Relaxed crystal structures

AlGeBi (I4/mmm), relaxed in r2SCAN+rVV10:
{"group": "I4/mmm", "cell": {"a": 3.36, "c": 26.066}, "sites": [["Al", "4e", 0, 0, 0.2192], ["Ge", "4e", 0, 0, 0.325], ["Bi", "4e", 0, 0, 0.4389]]}

AlGeBi (I41md), relaxed in r2SCAN+rVV10:
{"group": "I4_1md", "cell": {"a": 4.38, "c": 18.093}, "sites": [["Al", "4a", 0, 0, 0], ["Ge", "4a", 0, 0, 0.3154], ["Bi", "4a", 0, 0, 0.6591]]}

AlGeBi (Cc), relaxed in r2SCAN+rVV10:
{"group": "Cc", "cell": {"a": 7.509, "b": 13.041, "c": 7.449, "beta": 109.2}, "sites": [["Ge", "4a", 0, 0.0788, 0], ["Bi", "4a", 0.0034, 0.414, 0.0111], ["Bi", "4a", -0.0024, 0.755, 0.0053], ["Ge", "4a", 0.391, 0.4311, 0.1454], ["Al", "4a", 0.3517, 0.0833, 0.1222], ["Al", "4a", 0.3805, 0.7328, 0.119]]}

AlGeBi (Pmm2), relaxed in r2SCAN+rVV10:
{"group": "Pmm2", "cell": {"a": 3.981, "b": 4.007, "c": 114.179}, "sites": [["Ge", "1a", 0, 0, 0], ["Ge", "1c", 0.5, 0, 0.0136], ["Ge", "1d", 0.5, 0.5, 0.0261], ["Ge", "1b", 0, 0.5, 0.0386], ["Ge", "1a", 0, 0, 0.0509], ["Ge", "1c", 0.5, 0, 0.0634], ["Ge", "1d", 0.5, 0.5, 0.0758], ["Ge", "1b", 0, 0.5, 0.0882], ["Ge", "1a", 0, 0, 0.1005], ["Ge", "1c", 0.5, 0, 0.113], ["Ge", "1d", 0.5, 0.5, 0.1253], ["Ge", "1b", 0, 0.5, 0.1378], ["Ge", "1a", 0, 0, 0.1501], ["Ge", "1c", 0.5, 0, 0.1626], ["Ge", "1d", 0.5, 0.5, 0.1749], ["Ge", "1b", 0, 0.5, 0.1874], ["Ge", "1a", 0, 0, 0.1997], ["Ge", "1c", 0.5, 0, 0.2122], ["Ge", "1d", 0.5, 0.5, 0.2245], ["Ge", "1b", 0, 0.5, 0.2369], ["Ge", "1a", 0, 0, 0.2493], ["Ge", "1c", 0.5, 0, 0.2617], ["Ge", "1d", 0.5, 0.5, 0.2741], ["Ge", "1b", 0, 0.5, 0.2865], ["Ge", "1a", 0, 0, 0.2989], ["Ge", "1c", 0.5, 0, 0.3114], ["Bi", "1d", 0.5, 0.5, 0.3275], ["Bi", "1a", 0, 0, 0.3487], ["Bi", "1d", 0.5, 0.5, 0.3627], ["Bi", "1a", 0, 0, 0.3815], ["Bi", "1d", 0.5, 0.5, 0.3977], ["Bi", "1a", 0, 0, 0.414], ["Bi", "1d", 0.5, 0.5, 0.4319], ["Bi", "1a", 0, 0, 0.4477], ["Bi", "1d", 0.5, 0.5, 0.466], ["Bi", "1a", 0, 0, 0.4812], ["Bi", "1d", 0.5, 0.5, 0.5005], ["Bi", "1a", 0, 0, 0.5152], ["Bi", "1d", 0.5, 0.5, 0.5348], ["Bi", "1a", 0, 0, 0.5496], ["Bi", "1d", 0.5, 0.5, 0.5685], ["Bi", "1a", 0, 0, 0.5841], ["Bi", "1d", 0.5, 0.5, 0.6016], ["Bi", "1a", 0, 0, 0.6186], ["Bi", "1d", 0.5, 0.5, 0.6348], ["Bi", "1a", 0, 0, 0.6529], ["Bi", "1d", 0.5, 0.5, 0.6684], ["Bi", "1a", 0, 0, 0.6871], ["Bi", "1d", 0.5, 0.5, 0.7018], ["Bi", "1a", 0, 0, 0.722], ["Bi", "1d", 0.5, 0.5, 0.7358], ["Bi", "1a", 0, 0, 0.7568], ["Al", "1b", 0, 0.5, 0.7755], ["Al", "1c", 0.5, 0, 0.7756], ["Al", "1a", 0, 0, 0.7932], ["Al", "1d", 0.5, 0.5, 0.7926], ["Al", "1b", 0, 0.5, 0.8103], ["Al", "1c", 0.5, 0, 0.8103], ["Al", "1a", 0, 0, 0.8277], ["Al", "1d", 0.5, 0.5, 0.8276], ["Al", "1b", 0, 0.5, 0.8451], ["Al", "1c", 0.5, 0, 0.8451], ["Al", "1a", 0, 0, 0.8625], ["Al", "1d", 0.5, 0.5, 0.8624], ["Al", "1b", 0, 0.5, 0.8799], ["Al", "1c", 0.5, 0, 0.8799], ["Al", "1a", 0, 0, 0.8973], ["Al", "1d", 0.5, 0.5, 0.8973], ["Al", "1b", 0, 0.5, 0.9148], ["Al", "1c", 0.5, 0, 0.9147], ["Al", "1a", 0, 0, 0.9321], ["Al", "1d", 0.5, 0.5, 0.9322], ["Al", "1b", 0, 0.5, 0.9495], ["Al", "1c", 0.5, 0, 0.9495], ["Al", "1a", 0, 0, 0.9666], ["Al", "1d", 0.5, 0.5, 0.9672], ["Al", "1b", 0, 0.5, 0.9852], ["Al", "1c", 0.5, 0, 0.9835]]}

AlGeBi (P1), relaxed in r2SCAN+rVV10:
{"group": "P1", "cell": {"a": 5.564, "b": 4.098, "c": 86.636, "alpha": 90.69, "beta": 89.95, "gamma": 89.8}, "sites": [["Ge", "1a", 0, 0, 0], ["Ge", "1a", 0.2612, 0.4965, 0], ["Ge", "1a", 0.5077, 0.5057, 0.0234], ["Ge", "1a", 0.7527, 0.0035, 0.0234], ["Ge", "1a", 0.0065, 0.0106, 0.0465], ["Ge", "1a", 0.253, 0.51, 0.0465], ["Ge", "1a", 0.5057, 0.5166, 0.0696], ["Ge", "1a", 0.753, 0.0158, 0.0696], ["Ge", "1a", 0.0054, 0.0224, 0.0928], ["Ge", "1a", 0.2526, 0.5218, 0.0928], ["Ge", "1a", 0.505, 0.5284, 0.1159], ["Ge", "1a", 0.7522, 0.0277, 0.1159], ["Ge", "1a", 0.0047, 0.0343, 0.139], ["Ge", "1a", 0.2518, 0.5337, 0.139], ["Ge", "1a", 0.5043, 0.5402, 0.1622], ["Ge", "1a", 0.7515, 0.0396, 0.1622], ["Ge", "1a", 0.004, 0.0461, 0.1853], ["Ge", "1a", 0.2511, 0.5455, 0.1853], ["Ge", "1a", 0.5037, 0.5521, 0.2084], ["Ge", "1a", 0.7508, 0.0515, 0.2084], ["Ge", "1a", 0.0038, 0.058, 0.2316], ["Ge", "1a", 0.25, 0.5574, 0.2316], ["Ge", "1a", 0.5047, 0.5639, 0.2546], ["Ge", "1a", 0.7483, 0.0633, 0.2545], ["Ge", "1a", 0.0022, 0.0698, 0.2775], ["Ge", "1a", 0.2501, 0.5691, 0.2775], ["Bi", "1a", 0.43, 0.5778, 0.3071], ["Bi", "1a", 0.8213, 0.0762, 0.307], ["Bi", "1a", 0.3193, 0.0875, 0.3457], ["Bi", "1a", 0.9319, 0.5893, 0.3457], ["Bi", "1a", 0.4278, 0.0984, 0.3809], ["Bi", "1a", 0.8246, 0.5966, 0.3809], ["Bi", "1a", 0.3216, 0.1061, 0.4189], ["Bi", "1a", 0.9333, -0.392, 0.419], ["Bi", "1a", 0.4329, 0.1172, 0.4554], ["Bi", "1a", 0.8259, -0.3846, 0.4554], ["Bi", "1a", 0.327, 0.1249, 0.4924], ["Bi", "1a", 0.9358, 0.6268, 0.4926], ["Bi", "1a", 0.4391, 0.1363, 0.5293], ["Bi", "1a", 0.8304, 0.6345, 0.5294], ["Bi", "1a", 0.3332, 0.1439, 0.5661], ["Bi", "1a", 0.9408, -0.3541, 0.5665], ["Bi", "1a", 0.4465, 0.1556, 0.6029], ["Bi", "1a", 0.8376, -0.3461, 0.6032], ["Bi", "1a", 0.3402, 0.1632, 0.6397], ["Bi", "1a", 0.9479, 0.6653, 0.6405], ["Bi", "1a", 0.4555, 0.175, 0.6763], ["Bi", "1a", 0.8479, 0.6735, 0.6773], ["Bi", "1a", 0.3525, 0.1837, 0.7129], ["Bi", "1a", 0.9612, -0.3139, 0.7147], ["Bi", "1a", 0.5085, 0.1911, 0.7492], ["Bi", "1a", 0.9213, -0.309, 0.7528], ["Al", "1a", 0.3737, 0.1975, 0.7811], ["Al", "1a", 0.8773, 0.1974, 0.78], ["Al", "1a", 0.1298, 0.7012, 0.7957], ["Al", "1a", 0.6309, 0.7015, 0.7958], ["Al", "1a", 0.3825, 0.2047, 0.8129], ["Al", "1a", 0.8836, 0.2062, 0.8126], ["Al", "1a", 0.1349, 0.7094, 0.8284], ["Al", "1a", 0.6349, 0.7095, 0.8283], ["Al", "1a", 0.3858, 0.2135, 0.8449], ["Al", "1a", 0.8854, 0.213, 0.8448], ["Al", "1a", 0.1357, 0.7173, 0.861], ["Al", "1a", 0.636, 0.7173, 0.861], ["Al", "1a", 0.3848, 0.222, 0.8772], ["Al", "1a", 0.8858, 0.2204, 0.8772], ["Al", "1a", 0.1347, 0.7252, 0.8934], ["Al", "1a", 0.6348, 0.7251, 0.8934], ["Al", "1a", 0.384, 0.2262, 0.9096], ["Al", "1a", 0.8841, 0.2317, 0.9096], ["Al", "1a", 0.1334, 0.7329, 0.9261], ["Al", "1a", 0.6332, 0.7329, 0.926], ["Al", "1a", 0.3827, 0.2374, 0.9416], ["Al", "1a", 0.8834, 0.2356, 0.9416], ["Al", "1a", 0.1328, 0.7408, 0.9586], ["Al", "1a", 0.6327, 0.7406, 0.9585], ["Al", "1a", 0.3906, 0.2668, 0.9739], ["Al", "1a", 0.8749, 0.2222, 0.9739]]}

AlGeBi (Pm), relaxed in r2SCAN+rVV10:
{"group": "Pm", "cell": {"a": 7.915, "b": 4.128, "c": 55.561, "beta": 91.33}, "sites": [["Ge", "1b", 0, 0.5, 0], ["Ge", "1b", 0.5002, 0.5, 0], ["Ge", "1b", 0.2545, 0.5, 0.0283], ["Ge", "1b", 0.7546, 0.5, 0.0284], ["Ge", "1a", 0.2581, 0, 0.0531], ["Ge", "1a", 0.758, 0, 0.0533], ["Ge", "1a", 0.013, 0, 0.0791], ["Ge", "1a", 0.5116, 0, 0.0791], ["Ge", "1b", 0.0173, 0.5, 0.1038], ["Ge", "1b", 0.5153, 0.5, 0.1038], ["Ge", "1b", 0.2705, 0.5, 0.1299], ["Ge", "1b", 0.7706, 0.5, 0.1293], ["Ge", "1a", 0.2744, 0, 0.1547], ["Ge", "1a", 0.7746, 0, 0.1539], ["Ge", "1a", 0.0258, 0, 0.1802], ["Ge", "1a", 0.5316, 0, 0.1801], ["Ge", "1b", 0.029, 0.5, 0.2049], ["Ge", "1b", 0.5364, 0.5, 0.2048], ["Ge", "1b", 0.287, 0.5, 0.2296], ["Ge", "1b", 0.7867, 0.5, 0.2317], ["Ge", "1a", 0.2911, 0, 0.2539], ["Ge", "1a", 0.7912, 0, 0.2569], ["Ge", "1a", 0.0547, 0, 0.281], ["Ge", "1a", 0.5357, 0, 0.2811], ["Bi", "1b", 0.1012, 0.5, 0.3127], ["Bi", "1b", 0.496, 0.5, 0.3127], ["Bi", "1a", 0.2981, 0, 0.3643], ["Bi", "1b", 0.8045, 0.5, 0.3632], ["Bi", "1a", 0.6318, 0, 0.3936], ["Bi", "1b", 0.1291, 0.5, 0.3948], ["Bi", "1a", 0.9432, 0, 0.4415], ["Bi", "1b", 0.4464, 0.5, 0.4412], ["Bi", "1a", 0.2744, 0, 0.4714], ["Bi", "1b", 0.7737, 0.5, 0.4719], ["Bi", "1a", 0.5859, 0, 0.5185], ["Bi", "1b", 0.0877, 0.5, 0.5184], ["Bi", "1a", 0.9162, 0, 0.5487], ["Bi", "1b", 0.4161, 0.5, 0.5489], ["Bi", "1a", 0.2269, 0, 0.5955], ["Bi", "1b", 0.7318, 0.5, 0.5955], ["Bi", "1a", 0.5581, 0, 0.6255], ["Bi", "1b", 0.0592, 0.5, 0.6262], ["Bi", "1a", 0.8644, 0, 0.6727], ["Bi", "1b", 0.384, 0.5, 0.6725], ["Bi", "1a", 0.2008, 0, 0.7015], ["Bi", "1b", 0.7056, 0.5, 0.7049], ["Bi", "1a", 0.9562, 0, 0.7535], ["Bi", "1a", 0.4692, 0, 0.7532], ["Al", "1b", -0.0326, 0.5, 0.7901], ["Al", "1b", 0.4682, 0.5, 0.7899], ["Al", "1a", 0.2183, 0, 0.7908], ["Al", "1a", 0.7181, 0, 0.7919], ["Al", "1a", -0.0254, 0, 0.8269], ["Al", "1a", 0.4719, 0, 0.8268], ["Al", "1b", 0.223, 0.5, 0.8249], ["Al", "1b", 0.7231, 0.5, 0.8253], ["Al", "1b", -0.0209, 0.5, 0.8613], ["Al", "1b", 0.4783, 0.5, 0.8612], ["Al", "1a", 0.2289, 0, 0.8618], ["Al", "1a", 0.7291, 0, 0.8618], ["Al", "1a", -0.0157, 0, 0.8975], ["Al", "1a", 0.4844, 0, 0.8974], ["Al", "1b", 0.2343, 0.5, 0.8969], ["Al", "1b", 0.7345, 0.5, 0.897], ["Al", "1b", -0.0102, 0.5, 0.9318], ["Al", "1b", 0.4898, 0.5, 0.9318], ["Al", "1a", 0.2403, 0, 0.9337], ["Al", "1a", 0.7404, 0, 0.9337], ["Al", "1a", -0.0035, 0, 0.9705], ["Al", "1a", 0.4964, 0, 0.9705], ["Al", "1b", 0.2456, 0.5, 0.9663], ["Al", "1b", 0.7457, 0.5, 0.9663]]}

AlGeBi (Pm), relaxed in r2SCAN+rVV10:
{"group": "Pm", "cell": {"a": 4.088, "b": 4.052, "c": 115.585, "beta": 89.39}, "sites": [["Ge", "1a", 0, 0, 0], ["Ge", "1a", 0.496, 0, 0.0132], ["Ge", "1b", 0.4925, 0.5, 0.0254], ["Ge", "1b", -0.0111, 0.5, 0.0374], ["Ge", "1a", -0.0147, 0, 0.0496], ["Ge", "1a", 0.4817, 0, 0.0616], ["Ge", "1b", 0.4781, 0.5, 0.0737], ["Ge", "1b", -0.0255, 0.5, 0.0857], ["Ge", "1a", -0.0291, 0, 0.0979], ["Ge", "1a", 0.4673, 0, 0.1099], ["Ge", "1b", 0.4636, 0.5, 0.122], ["Ge", "1b", -0.04, 0.5, 0.134], ["Ge", "1a", -0.0436, 0, 0.1462], ["Ge", "1a", 0.4528, 0, 0.1582], ["Ge", "1b", 0.4492, 0.5, 0.1703], ["Ge", "1b", -0.0544, 0.5, 0.1823], ["Ge", "1a", -0.0581, 0, 0.1945], ["Ge", "1a", 0.4383, 0, 0.2065], ["Ge", "1b", 0.4347, 0.5, 0.2186], ["Ge", "1b", -0.0689, 0.5, 0.2306], ["Ge", "1a", -0.0728, 0, 0.2428], ["Ge", "1a", 0.4235, 0, 0.2548], ["Ge", "1b", 0.4227, 0.5, 0.2669], ["Ge", "1b", -0.0807, 0.5, 0.279], ["Ge", "1a", -0.1108, 0, 0.2911], ["Ge", "1a", 0.3846, 0, 0.3034], ["Bi", "1b", 0.5941, 0.5, 0.3171], ["Bi", "1b", 0.1687, 0.5, 0.3393], ["Bi", "1a", 0.6097, 0, 0.3515], ["Bi", "1a", 0.1797, 0, 0.3744], ["Bi", "1b", 0.6428, 0.5, 0.3863], ["Bi", "1b", 0.2171, 0.5, 0.4096], ["Bi", "1a", 0.682, 0, 0.4216], ["Bi", "1a", 0.2537, 0, 0.4449], ["Bi", "1b", 0.7153, 0.5, 0.4569], ["Bi", "1b", 0.2976, 0.5, 0.4803], ["Bi", "1a", 0.7569, 0, 0.4923], ["Bi", "1a", 0.3426, 0, 0.5157], ["Bi", "1b", 0.8012, 0.5, 0.5277], ["Bi", "1b", 0.3852, 0.5, 0.551], ["Bi", "1a", 0.8437, 0, 0.563], ["Bi", "1a", 0.429, 0, 0.5864], ["Bi", "1b", 0.8877, 0.5, 0.5984], ["Bi", "1b", 0.4728, 0.5, 0.6217], ["Bi", "1a", 0.9309, 0, 0.6338], ["Bi", "1a", 0.5136, 0, 0.6571], ["Bi", "1b", 0.9716, 0.5, 0.6691], ["Bi", "1b", 0.5534, 0.5, 0.6925], ["Bi", "1a", 1.02, 0, 0.7046], ["Bi", "1a", 0.5804, 0, 0.7279], ["Bi", "1b", 1.0628, 0.5, 0.74], ["Bi", "1b", 0.5707, 0.5, 0.7638], ["Al", "1b", 0.0632, 0.5, 0.7818], ["Al", "1a", 0.5639, 0, 0.7817], ["Al", "1a", 0.0592, 0, 0.7982], ["Al", "1b", 0.5594, 0.5, 0.7989], ["Al", "1b", 0.0539, 0.5, 0.8155], ["Al", "1a", 0.554, 0, 0.8155], ["Al", "1a", 0.0486, 0, 0.8324], ["Al", "1b", 0.5486, 0.5, 0.8324], ["Al", "1b", 0.0439, 0.5, 0.8493], ["Al", "1a", 0.5439, 0, 0.8493], ["Al", "1a", 0.0388, 0, 0.8662], ["Al", "1b", 0.539, 0.5, 0.8662], ["Al", "1b", 0.0338, 0.5, 0.8831], ["Al", "1a", 0.5339, 0, 0.8832], ["Al", "1a", 0.029, 0, 0.9], ["Al", "1b", 0.529, 0.5, 0.9001], ["Al", "1b", 0.0239, 0.5, 0.917], ["Al", "1a", 0.5238, 0, 0.917], ["Al", "1a", 0.019, 0, 0.9338], ["Al", "1b", 0.519, 0.5, 0.934], ["Al", "1b", 0.014, 0.5, 0.9508], ["Al", "1a", 0.514, 0, 0.9509], ["Al", "1a", 0.0092, 0, 0.9675], ["Al", "1b", 0.509, 0.5, 0.9682], ["Al", "1b", 0.0039, 0.5, 0.9856], ["Al", "1a", 0.5045, 0, 0.984]]}

AlGeBi (Pm), relaxed in r2SCAN+rVV10:
{"group": "Pm", "cell": {"a": 5.561, "b": 4.094, "c": 86.005, "beta": 89.23}, "sites": [["Ge", "1a", 0, 0, 0], ["Ge", "1b", 0.2726, 0.5, -0.0017], ["Ge", "1b", 0.5055, 0.5, 0.0231], ["Ge", "1a", 0.755, 0, 0.024], ["Ge", "1a", 0.0011, 0, 0.0473], ["Ge", "1b", 0.2476, 0.5, 0.0466], ["Ge", "1b", 0.4954, 0.5, 0.0701], ["Ge", "1a", 0.7423, 0, 0.0704], ["Ge", "1a", -0.0094, 0, 0.0937], ["Ge", "1b", 0.2378, 0.5, 0.0934], ["Ge", "1b", 0.4857, 0.5, 0.1168], ["Ge", "1a", 0.7329, 0, 0.1169], ["Ge", "1a", -0.0191, 0, 0.1402], ["Ge", "1b", 0.2281, 0.5, 0.1401], ["Ge", "1b", 0.476, 0.5, 0.1635], ["Ge", "1a", 0.7233, 0, 0.1635], ["Ge", "1a", -0.0288, 0, 0.1868], ["Ge", "1b", 0.2185, 0.5, 0.1868], ["Ge", "1b", 0.4664, 0.5, 0.2101], ["Ge", "1a", 0.7136, 0, 0.2101], ["Ge", "1a", -0.0379, 0, 0.2334], ["Ge", "1b", 0.2084, 0.5, 0.2334], ["Ge", "1b", 0.4586, 0.5, 0.2565], ["Ge", "1a", 0.7023, 0, 0.2566], ["Ge", "1a", -0.0484, 0, 0.2796], ["Ge", "1b", 0.1998, 0.5, 0.2796], ["Bi", "1b", 0.3738, 0.5, 0.3095], ["Bi", "1a", 0.7655, 0, 0.3095], ["Bi", "1a", 0.2472, 0, 0.3483], ["Bi", "1b", 0.8595, 0.5, 0.3484], ["Bi", "1a", 0.3468, 0, 0.3838], ["Bi", "1b", 0.7438, 0.5, 0.3839], ["Bi", "1a", 0.2297, 0, 0.4221], ["Bi", "1b", 0.841, 0.5, 0.4222], ["Bi", "1a", 0.3291, 0, 0.4589], ["Bi", "1b", 0.7225, 0.5, 0.459], ["Bi", "1a", 0.2102, 0, 0.4962], ["Bi", "1b", 0.8188, 0.5, 0.4963], ["Bi", "1a", 0.3077, 0, 0.5333], ["Bi", "1b", 0.6997, 0.5, 0.5336], ["Bi", "1a", 0.1863, 0, 0.5704], ["Bi", "1b", 0.794, 0.5, 0.5707], ["Bi", "1a", 0.2828, 0, 0.6074], ["Bi", "1b", 0.6746, 0.5, 0.6082], ["Bi", "1a", 0.1584, 0, 0.6444], ["Bi", "1b", 0.7668, 0.5, 0.6453], ["Bi", "1a", 0.2539, 0, 0.6814], ["Bi", "1b", 0.6477, 0.5, 0.6833], ["Bi", "1a", 0.1193, 0, 0.7175], ["Bi", "1b", 0.7222, 0.5, 0.7204], ["Bi", "1a", 0.4312, 0, 0.7488], ["Bi", "1b", 0.9487, 0.5, 0.7633], ["Al", "1b", 0.4401, 0.5, 0.7731], ["Al", "1a", 0.172, 0, 0.788], ["Al", "1a", 0.6806, 0, 0.7882], ["Al", "1b", 0.4199, 0.5, 0.8048], ["Al", "1b", 0.9202, 0.5, 0.8048], ["Al", "1a", 0.1651, 0, 0.8209], ["Al", "1a", 0.6643, 0, 0.8209], ["Al", "1b", 0.4109, 0.5, 0.8374], ["Al", "1b", 0.9113, 0.5, 0.8372], ["Al", "1a", 0.1567, 0, 0.8537], ["Al", "1a", 0.6573, 0, 0.8536], ["Al", "1b", 0.4041, 0.5, 0.8701], ["Al", "1b", 0.9041, 0.5, 0.87], ["Al", "1a", 0.1499, 0, 0.8864], ["Al", "1a", 0.6512, 0, 0.8864], ["Al", "1b", 0.3972, 0.5, 0.9027], ["Al", "1b", 0.8987, 0.5, 0.9027], ["Al", "1a", 0.1443, 0, 0.9193], ["Al", "1a", 0.6439, 0, 0.9191], ["Al", "1b", 0.393, 0.5, 0.9354], ["Al", "1b", 0.8914, 0.5, 0.9353], ["Al", "1a", 0.1403, 0, 0.9522], ["Al", "1a", 0.6367, 0, 0.9517], ["Al", "1b", 0.3861, 0.5, 0.9686], ["Al", "1b", 0.8913, 0.5, 0.9675], ["Al", "1a", 0.6316, 0, 0.9831]]}

AlGeBi (Pm), relaxed in r2SCAN+rVV10:
{"group": "Pm", "cell": {"a": 7.935, "b": 4.102, "c": 60.319, "beta": 90.25}, "sites": [["Al", "1a", 0, 0, 0], ["Al", "1a", 0.0014, 0, 0.0662], ["Al", "1a", 0.0035, 0, 0.1317], ["Al", "1a", 0.2469, 0, 0.9673], ["Al", "1a", 0.25, 0, 0.033], ["Al", "1a", 0.2523, 0, 0.0985], ["Al", "1a", 0.2539, 0, 0.1632], ["Al", "1a", 0.4978, 0, 0.9999], ["Al", "1a", 0.5009, 0, 0.0662], ["Al", "1a", 0.5032, 0, 0.1316], ["Al", "1a", 0.7478, 0, 0.9675], ["Al", "1a", 0.7499, 0, 0.033], ["Al", "1a", 0.7518, 0, 0.0986], ["Al", "1a", 0.7537, 0, 0.1632], ["Al", "1b", 0.0002, 0.5, 0.0333], ["Al", "1b", 0.0019, 0.5, 0.0995], ["Al", "1b", 0.2489, 0.5, 0.0003], ["Al", "1b", 0.2511, 0.5, 0.0662], ["Al", "1b", 0.2532, 0.5, 0.1326], ["Al", "1b", 0.5003, 0.5, 0.0333], ["Al", "1b", 0.5025, 0.5, 0.0995], ["Al", "1b", 0.5043, 0.5, 0.968], ["Al", "1b", 0.7491, 0.5, 0.0006], ["Al", "1b", 0.7509, 0.5, 0.0663], ["Al", "1b", 0.7533, 0.5, 0.1328], ["Al", "1b", 0.9926, 0.5, 0.9678], ["Ge", "1a", 0.0046, 0, 0.1882], ["Ge", "1a", 0.0072, 0, 0.3748], ["Ge", "1a", 0.0078, 0, 0.2817], ["Ge", "1a", 0.0229, 0, 0.468], ["Ge", "1a", 0.2563, 0, 0.2578], ["Ge", "1a", 0.2595, 0, 0.3515], ["Ge", "1a", 0.2621, 0, 0.4429], ["Ge", "1a", 0.5036, 0, 0.4678], ["Ge", "1a", 0.5047, 0, 0.1883], ["Ge", "1a", 0.5064, 0, 0.2817], ["Ge", "1a", 0.5131, 0, 0.3748], ["Ge", "1a", 0.7564, 0, 0.258], ["Ge", "1a", 0.7592, 0, 0.3508], ["Ge", "1a", 0.7626, 0, 0.4457], ["Ge", "1b", 0.0046, 0.5, 0.2112], ["Ge", "1b", 0.0072, 0.5, 0.3977], ["Ge", "1b", 0.0088, 0.5, 0.3046], ["Ge", "1b", 0.2555, 0.5, 0.235], ["Ge", "1b", 0.2587, 0.5, 0.3285], ["Ge", "1b", 0.2614, 0.5, 0.4204], ["Ge", "1b", 0.5049, 0.5, 0.2112], ["Ge", "1b", 0.5068, 0.5, 0.3045], ["Ge", "1b", 0.5147, 0.5, 0.3977], ["Ge", "1b", 0.7556, 0.5, 0.2351], ["Ge", "1b", 0.7585, 0.5, 0.328], ["Ge", "1b", 0.7622, 0.5, 0.4224], ["Bi", "1a", 0.0184, 0, 0.687], ["Bi", "1a", 0.0614, 0, 0.7842], ["Bi", "1a", 0.0947, 0, 0.8926], ["Bi", "1a", 0.2774, 0, 0.5449], ["Bi", "1a", 0.324, 0, 0.6435], ["Bi", "1a", 0.3828, 0, 0.7569], ["Bi", "1a", 0.421, 0, 0.8524], ["Bi", "1a", 0.6487, 0, 0.6161], ["Bi", "1a", 0.6952, 0, 0.7145], ["Bi", "1a", 0.7402, 0, 0.8252], ["Bi", "1a", 0.7706, 0, 0.9196], ["Bi", "1a", 0.9499, 0, 0.5717], ["Bi", "1b", 0.0693, 0.5, 0.4972], ["Bi", "1b", 0.145, 0.5, 0.6155], ["Bi", "1b", 0.1987, 0.5, 0.7153], ["Bi", "1b", 0.2172, 0.5, 0.8263], ["Bi", "1b", 0.2594, 0.5, 0.9308], ["Bi", "1b", 0.4538, 0.5, 0.5729], ["Bi", "1b", 0.4628, 0.5, 0.4971], ["Bi", "1b", 0.514, 0.5, 0.6863], ["Bi", "1b", 0.5591, 0.5, 0.8953], ["Bi", "1b", 0.5631, 0.5, 0.7866], ["Bi", "1b", 0.7708, 0.5, 0.5436], ["Bi", "1b", 0.8267, 0.5, 0.6441], ["Bi", "1b", 0.8724, 0.5, 0.7565], ["Bi", "1b", 0.9146, 0.5, 0.8584]]}

AlGeBi (R-3m), relaxed in r2SCAN+rVV10:
{"group": "R-3m", "cell": {"a": 4.099, "c": 33.913}, "sites": [["Ge", "6c", 0, 0, 0.3451], ["Al", "6c", 0, 0, 0.4183], ["Bi", "6c", 0, 0, 0.1271]]}

AlGeBi (Cc), relaxed in r2SCAN:
{"group": "Cc", "cell": {"a": 7.541, "b": 13.091, "c": 7.481, "beta": 109.23}, "sites": [["Ge", "4a", 0, 0.079, 0], ["Bi", "4a", 0.0031, 0.4141, 0.01], ["Bi", "4a", -0.0024, 0.7549, 0.0046], ["Ge", "4a", 0.3909, 0.431, 0.145], ["Al", "4a", 0.3516, 0.0832, 0.1214], ["Al", "4a", 0.3803, 0.7331, 0.1185]]}

AlGeBi (P2/m), relaxed in r2SCAN+rVV10:
{"group": "P2/m", "cell": {"a": 6.664, "b": 4.349, "c": 43.346, "beta": 89.72}, "sites": [["Al", "2m", 0.1716, 0, 0.2542], ["Al", "2m", 0.1765, 0, 0.1219], ["Al", "2m", 0.1817, 0, 0.9855], ["Al", "2m", 0.1892, 0, 0.8478], ["Al", "2n", 0.3099, 0.5, 0.1909], ["Al", "2n", 0.3163, 0.5, 0.0532], ["Al", "2n", 0.3234, 0.5, 0.7829], ["Al", "2n", 0.3212, 0.5, 0.9174], ["Ge", "2m", 0.1365, 0, 0.0481], ["Ge", "2m", 0.1453, 0, 0.7758], ["Ge", "2m", 0.1347, 0, 0.1835], ["Ge", "2m", 0.1416, 0, 0.9117], ["Ge", "2n", 0.3548, 0.5, 0.1157], ["Ge", "2n", 0.3549, 0.5, 0.253], ["Ge", "2n", 0.3614, 0.5, 0.9801], ["Ge", "2n", 0.3714, 0.5, 0.8445], ["Bi", "2m", 0.1274, 0, 0.3271], ["Bi", "2m", 0.2348, 0, 0.4455], ["Bi", "2m", 0.3054, 0, 0.558], ["Bi", "2m", 0.4197, 0, 0.6666], ["Bi", "2n", 0.1295, 0.5, 0.3767], ["Bi", "2n", 0.2278, 0.5, 0.4947], ["Bi", "2n", 0.2952, 0.5, 0.7118], ["Bi", "2n", 0.3181, 0.5, 0.6071]]}

AlGeBi (P2/m), relaxed in r2SCAN+rVV10:
{"group": "P2/m", "cell": {"a": 6.656, "b": 4.351, "c": 65.037, "beta": 89}, "sites": [["Al", "2m", 0.8169, 0, 0.0097], ["Al", "2n", 0.3126, 0.5, 0.0356], ["Al", "2n", 0.6723, 0.5, 0.0551], ["Al", "2m", 0.1674, 0, 0.0811], ["Al", "2m", 0.8011, 0, 0.1005], ["Al", "2n", 0.2965, 0.5, 0.1262], ["Al", "2n", 0.6569, 0.5, 0.1458], ["Al", "2m", 0.151, 0, 0.172], ["Al", "2m", 0.7826, 0, 0.1921], ["Al", "2n", 0.2786, 0.5, 0.218], ["Al", "2n", 0.6435, 0.5, 0.2354], ["Al", "2m", 0.1347, 0, 0.2604], ["Ge", "2n", 0.6369, 0.5, 0.0133], ["Ge", "2m", 0.1339, 0, 0.0321], ["Ge", "2m", 0.851, 0, 0.0586], ["Ge", "2n", 0.3472, 0.5, 0.0774], ["Ge", "2n", 0.6212, 0.5, 0.1039], ["Ge", "2m", 0.1175, 0, 0.1227], ["Ge", "2m", 0.8357, 0, 0.1495], ["Ge", "2n", 0.3294, 0.5, 0.1678], ["Ge", "2n", 0.6003, 0.5, 0.1943], ["Ge", "2m", 0.1044, 0, 0.213], ["Ge", "2m", 0.8209, 0, 0.2401], ["Ge", "2n", 0.3183, 0.5, 0.2593], ["Bi", "2n", 0.6665, 0.5, 0.2827], ["Bi", "2m", 0.0855, 0, 0.3089], ["Bi", "2m", 0.5388, 0, 0.3128], ["Bi", "2n", 0.0826, 0.5, 0.3419], ["Bi", "2n", 0.6327, 0.5, 0.3525], ["Bi", "2m", 0.6428, 0, 0.3852], ["Bi", "2m", 0.1819, 0, 0.3882], ["Bi", "2n", 0.1673, 0.5, 0.4209], ["Bi", "2n", 0.7086, 0.5, 0.427], ["Bi", "2m", 0.7013, 0, 0.4598], ["Bi", "2m", 0.2413, 0, 0.4646], ["Bi", "2n", 0.2298, 0.5, 0.4973]]}
